Relaxed structures from a DFT study of C on Si's site next to Mg on Si's site in Si3N4 (P63/m)

They can include metastable forms, forms that only their symmetry keeps from distorting, and reference structures, such as a clean host or a free molecule. Many lattices were held, and may come from another functional. Learned potentials proposed many of the starting structures, and made any amorphous part.

A supercell with the defect (1 C, 1 Mg, 48 N and 34 Si atoms, charge -2), relaxed in r2SCAN:
84
Lattice="3.8027 -6.5865 -5.8122 3.8027 6.5865 -5.8122 7.6055 0 5.8122" pbc="T T T"
N 9.757 -0.253 -9.559
N 6.219 -1.941 -9.431
N 6.59 2.154 -9.432
Si 9.997 -1.192 -8.054
Si 5.385 -1.501 -7.974
N 8.989 1.858 -7.982
Si 7.431 2.673 -7.976
N 10.022 -0.246 -6.586
Si 7.797 -2.7 -6.53
N 6.235 -1.953 -6.531
Si 5.193 1.182 -6.523
Si 9.826 1.477 -6.538
N 6.602 2.155 -6.538
N 8.64 -2.22 -5.098
N 11.396 -2.193 -5.077
N 3.791 -2.141 -5.111
Si 5.394 -1.502 -5.067
Si 12.981 -1.516 -5.081
Si 10.019 -1.167 -5.111
N 5.219 0.22 -5.082
N 12.809 0.205 -5.081
N 8.973 1.862 -5.099
Si 7.428 2.723 -5.1
N 7.684 4.335 -5.094
N 5.175 -4.436 -5.021
Si 3.554 -3.838 -5.049
N 4.81 4.621 -5.043
C 5.607 5.783 -5.006
N 11.393 2.175 -3.657
Si 5.989 -5.054 -3.638
N 7.601 -4.424 -3.635
N 10.401 -4.417 -3.627
Si 7.831 -2.695 -3.631
N 6.306 -1.909 -3.646
N 9.988 -0.234 -3.648
Si 5.168 1.168 -3.63
Si 12.781 1.167 -3.625
Si 9.813 1.497 -3.65
N 6.586 2.165 -3.641
N 3.817 2.264 -3.644
Si 4.007 3.96 -3.614
Si 11.213 -3.924 -2.164
N 3.983 -2.31 -2.222
N 8.661 -2.232 -2.185
N 11.415 -2.203 -2.177
Si 5.435 -1.542 -2.172
Si 10.025 -1.166 -2.188
N 5.17 0.206 -2.175
N 12.791 0.217 -2.167
N 8.99 1.983 -2.191
Si 7.396 2.676 -2.209
N 12.345 4.33 -2.173
N 4.803 4.395 -2.158
N 7.598 4.399 -2.197
Si 9.208 5.06 -2.2
Mg 2.485 -1.095 -2.036
N 9.964 -0.194 -0.768
Si 11.619 3.955 -0.751
Si 8.989 -5.432 -0.722
N 7.609 -4.4 -0.729
N 10.402 -4.418 -0.708
Si 7.839 -2.675 -0.707
N 6.321 -1.896 -0.724
Si 5.185 1.142 -0.722
Si 9.821 1.537 -0.722
N 3.78 2.168 -0.716
N 6.582 2.184 -0.741
N 10.008 4.627 -0.71
Si 2.161 1.551 -0.62
N 11.412 2.22 -0.648
N 2.068 -0.139 -0.306
N 8.662 -2.209 0.738
Si 5.356 -1.552 0.713
Si 10.011 -1.095 0.744
N 5.228 0.21 0.724
N 8.982 2.049 0.711
Si 7.389 2.681 0.717
N 10.029 -0.09 2.06
Si 7.817 -2.672 2.207
N 6.247 -1.944 2.171
Si 5.199 1.138 2.168
Si 9.829 1.543 2.162
N 5.201 0.205 3.632
N 8.999 1.961 3.671

A supercell with the defect (1 C, 1 Mg, 48 N and 34 Si atoms, charge -2), relaxed in HSE06:
84
Lattice="3.8027 -6.5865 -5.8122 3.8027 6.5865 -5.8122 7.6055 0 5.8122" pbc="T T T"
N 9.75 -0.253 -9.562
N 6.217 -1.943 -9.431
N 6.589 2.155 -9.433
Si 9.996 -1.192 -8.056
Si 5.384 -1.503 -7.974
N 8.992 1.86 -7.983
Si 7.433 2.673 -7.977
N 10.021 -0.246 -6.588
Si 7.797 -2.704 -6.529
N 6.235 -1.956 -6.532
Si 5.194 1.181 -6.521
Si 9.829 1.479 -6.539
N 6.603 2.154 -6.539
N 8.64 -2.22 -5.097
N 11.394 -2.192 -5.077
N 3.79 -2.139 -5.114
Si 5.394 -1.505 -5.067
Si 12.979 -1.517 -5.081
Si 10.018 -1.166 -5.113
N 5.221 0.218 -5.081
N 12.81 0.205 -5.08
N 8.977 1.861 -5.1
Si 7.431 2.721 -5.102
N 7.687 4.331 -5.094
N 5.173 -4.434 -5.021
Si 3.552 -3.835 -5.05
N 4.806 4.631 -5.041
C 5.597 5.789 -5.002
N 11.393 2.174 -3.657
Si 5.988 -5.054 -3.639
N 7.602 -4.427 -3.636
N 10.401 -4.416 -3.628
Si 7.832 -2.698 -3.63
N 6.305 -1.916 -3.647
N 9.989 -0.234 -3.649
Si 5.169 1.167 -3.63
Si 12.782 1.166 -3.624
Si 9.814 1.498 -3.649
N 6.587 2.164 -3.643
N 3.819 2.266 -3.643
Si 4.007 3.962 -3.614
Si 11.213 -3.923 -2.165
N 3.983 -2.309 -2.223
N 8.661 -2.231 -2.185
N 11.415 -2.203 -2.178
Si 5.437 -1.545 -2.173
Si 10.026 -1.166 -2.188
N 5.176 0.205 -2.174
N 12.792 0.216 -2.165
N 8.99 1.983 -2.19
Si 7.395 2.677 -2.211
N 12.339 4.333 -2.172
N 4.802 4.395 -2.157
N 7.596 4.4 -2.199
Si 9.207 5.058 -2.201
Mg 2.484 -1.095 -2.034
N 9.967 -0.192 -0.769
Si 8.991 -5.433 -0.722
N 7.612 -4.401 -0.73
N 10.402 -4.417 -0.709
Si 7.842 -2.676 -0.707
N 6.322 -1.902 -0.725
Si 5.187 1.14 -0.721
Si 9.822 1.539 -0.72
N 3.78 2.165 -0.715
N 6.581 2.185 -0.742
Si 11.616 3.956 -0.749
N 10.005 4.625 -0.71
Si 2.159 1.553 -0.618
N 11.413 2.221 -0.644
N 2.061 -0.136 -0.299
N 8.663 -2.207 0.74
Si 5.357 -1.556 0.712
Si 10.012 -1.092 0.743
N 5.232 0.207 0.724
N 8.981 2.05 0.712
Si 7.387 2.683 0.716
N 10.033 -0.086 2.059
Si 7.817 -2.673 2.207
N 6.246 -1.948 2.17
Si 5.201 1.136 2.168
Si 9.831 1.546 2.162
N 5.204 0.204 3.632
N 8.999 1.961 3.671

A supercell with the defect (1 C, 1 Mg, 48 N and 34 Si atoms, charge -2), relaxed in PBEsol:
84
Lattice="3.8027 -6.5865 -5.8122 3.8027 6.5865 -5.8122 7.6055 0 5.8122" pbc="T T T"
N 9.769 -0.249 -9.562
N 6.232 -1.949 -9.431
N 6.577 2.145 -9.433
Si 10.01 -1.175 -8.052
Si 5.393 -1.517 -7.974
N 8.976 1.858 -7.984
Si 7.414 2.67 -7.98
N 10.027 -0.23 -6.583
Si 7.814 -2.705 -6.531
N 6.247 -1.963 -6.532
Si 5.183 1.168 -6.522
Si 9.818 1.495 -6.536
N 6.587 2.156 -6.537
N 8.657 -2.223 -5.097
N 11.396 -2.192 -5.073
N 3.789 -2.14 -5.12
Si 5.4 -1.521 -5.067
Si 12.989 -1.532 -5.081
Si 10.027 -1.153 -5.11
N 5.218 0.204 -5.083
N 12.8 0.191 -5.081
N 8.959 1.889 -5.099
Si 7.404 2.737 -5.1
N 7.644 4.365 -5.093
N 5.168 -4.421 -5.021
Si 3.536 -3.836 -5.05
N 4.832 4.62 -5.045
C 5.643 5.774 -5.005
N 11.391 2.177 -3.659
Si 5.984 -5.05 -3.64
N 7.6 -4.428 -3.635
N 10.389 -4.421 -3.626
Si 7.847 -2.702 -3.63
N 6.318 -1.917 -3.645
N 9.985 -0.217 -3.648
Si 5.155 1.155 -3.632
Si 12.769 1.152 -3.626
Si 9.804 1.518 -3.649
N 6.57 2.166 -3.643
N 3.818 2.265 -3.643
Si 4.028 3.96 -3.617
Si 11.198 -3.923 -2.163
N 3.977 -2.311 -2.235
N 8.674 -2.232 -2.183
N 11.415 -2.203 -2.18
Si 5.44 -1.556 -2.174
Si 10.033 -1.153 -2.188
N 5.167 0.192 -2.175
N 12.783 0.204 -2.166
N 8.981 1.997 -2.189
Si 7.379 2.679 -2.209
N 12.369 4.336 -2.175
N 4.82 4.399 -2.156
N 7.6 4.4 -2.192
Si 9.216 5.043 -2.199
Mg 2.503 -1.074 -2.032
N 9.964 -0.179 -0.767
Si 8.979 -5.445 -0.722
N 7.607 -4.399 -0.73
N 10.389 -4.425 -0.708
Si 7.852 -2.677 -0.706
N 6.321 -1.91 -0.72
Si 5.178 1.131 -0.722
Si 9.816 1.554 -0.72
N 3.781 2.166 -0.72
N 6.57 2.181 -0.741
Si 11.642 3.955 -0.746
N 10.023 4.617 -0.71
Si 2.157 1.56 -0.619
N 11.413 2.221 -0.643
N 2.079 -0.131 -0.305
N 8.677 -2.209 0.739
Si 5.348 -1.564 0.713
Si 10.02 -1.081 0.743
N 5.227 0.198 0.724
N 8.975 2.065 0.713
Si 7.372 2.685 0.719
N 10.04 -0.076 2.065
Si 7.832 -2.673 2.206
N 6.249 -1.96 2.166
Si 5.191 1.125 2.169
Si 9.824 1.561 2.164
N 5.196 0.19 3.632
N 8.992 1.97 3.672

A supercell with the defect (1 C, 1 Mg, 48 N and 34 Si atoms, charge -2), relaxed in RPBE:
84
Lattice="3.8027 -6.5865 -5.8122 3.8027 6.5865 -5.8122 7.6055 0 5.8122" pbc="T T T"
N 9.762 -0.246 -9.56
N 6.232 -1.945 -9.431
N 6.581 2.141 -9.433
Si 10.007 -1.177 -8.053
Si 5.393 -1.514 -7.974
N 8.975 1.852 -7.982
Si 7.418 2.669 -7.979
N 10.024 -0.234 -6.583
Si 7.813 -2.704 -6.53
N 6.249 -1.957 -6.532
Si 5.185 1.17 -6.522
Si 9.818 1.49 -6.536
N 6.59 2.154 -6.538
N 8.655 -2.222 -5.097
N 11.396 -2.193 -5.075
N 3.789 -2.138 -5.118
Si 5.402 -1.517 -5.066
Si 12.99 -1.53 -5.082
Si 10.026 -1.155 -5.11
N 5.221 0.207 -5.083
N 12.804 0.193 -5.081
N 8.957 1.878 -5.098
Si 7.409 2.735 -5.102
N 7.649 4.362 -5.101
N 5.171 -4.414 -5.019
Si 3.538 -3.835 -5.049
N 4.826 4.616 -5.046
C 5.624 5.781 -5.007
N 11.391 2.177 -3.657
Si 5.984 -5.048 -3.639
N 7.601 -4.427 -3.633
N 10.394 -4.425 -3.626
Si 7.846 -2.7 -3.63
N 6.323 -1.906 -3.645
N 9.981 -0.221 -3.647
Si 5.158 1.156 -3.632
Si 12.771 1.154 -3.626
Si 9.804 1.513 -3.648
N 6.574 2.163 -3.644
N 3.817 2.263 -3.643
Si 4.024 3.958 -3.617
Si 11.201 -3.925 -2.163
N 3.982 -2.312 -2.236
N 8.674 -2.233 -2.183
N 11.416 -2.204 -2.179
Si 5.444 -1.553 -2.173
Si 10.032 -1.155 -2.187
N 5.163 0.193 -2.175
N 12.786 0.205 -2.166
N 8.98 1.993 -2.189
Si 7.381 2.677 -2.21
N 12.371 4.339 -2.174
N 4.817 4.399 -2.157
N 7.599 4.4 -2.197
Si 9.216 5.047 -2.2
Mg 2.508 -1.075 -2.027
N 9.957 -0.182 -0.767
Si 8.981 -5.444 -0.721
N 7.606 -4.399 -0.729
N 10.395 -4.429 -0.707
Si 7.851 -2.676 -0.705
N 6.328 -1.899 -0.721
Si 5.179 1.131 -0.722
Si 9.815 1.55 -0.72
N 3.781 2.165 -0.72
N 6.573 2.177 -0.741
Si 11.639 3.954 -0.75
N 10.022 4.621 -0.712
Si 2.155 1.563 -0.619
N 11.412 2.22 -0.645
N 2.061 -0.129 -0.311
N 8.676 -2.21 0.74
Si 5.351 -1.563 0.712
Si 10.016 -1.082 0.745
N 5.228 0.198 0.724
N 8.975 2.06 0.712
Si 7.375 2.682 0.718
N 10.028 -0.082 2.069
Si 7.832 -2.672 2.208
N 6.253 -1.953 2.166
Si 5.193 1.126 2.169
Si 9.822 1.555 2.163
N 5.199 0.192 3.632
N 8.992 1.967 3.671
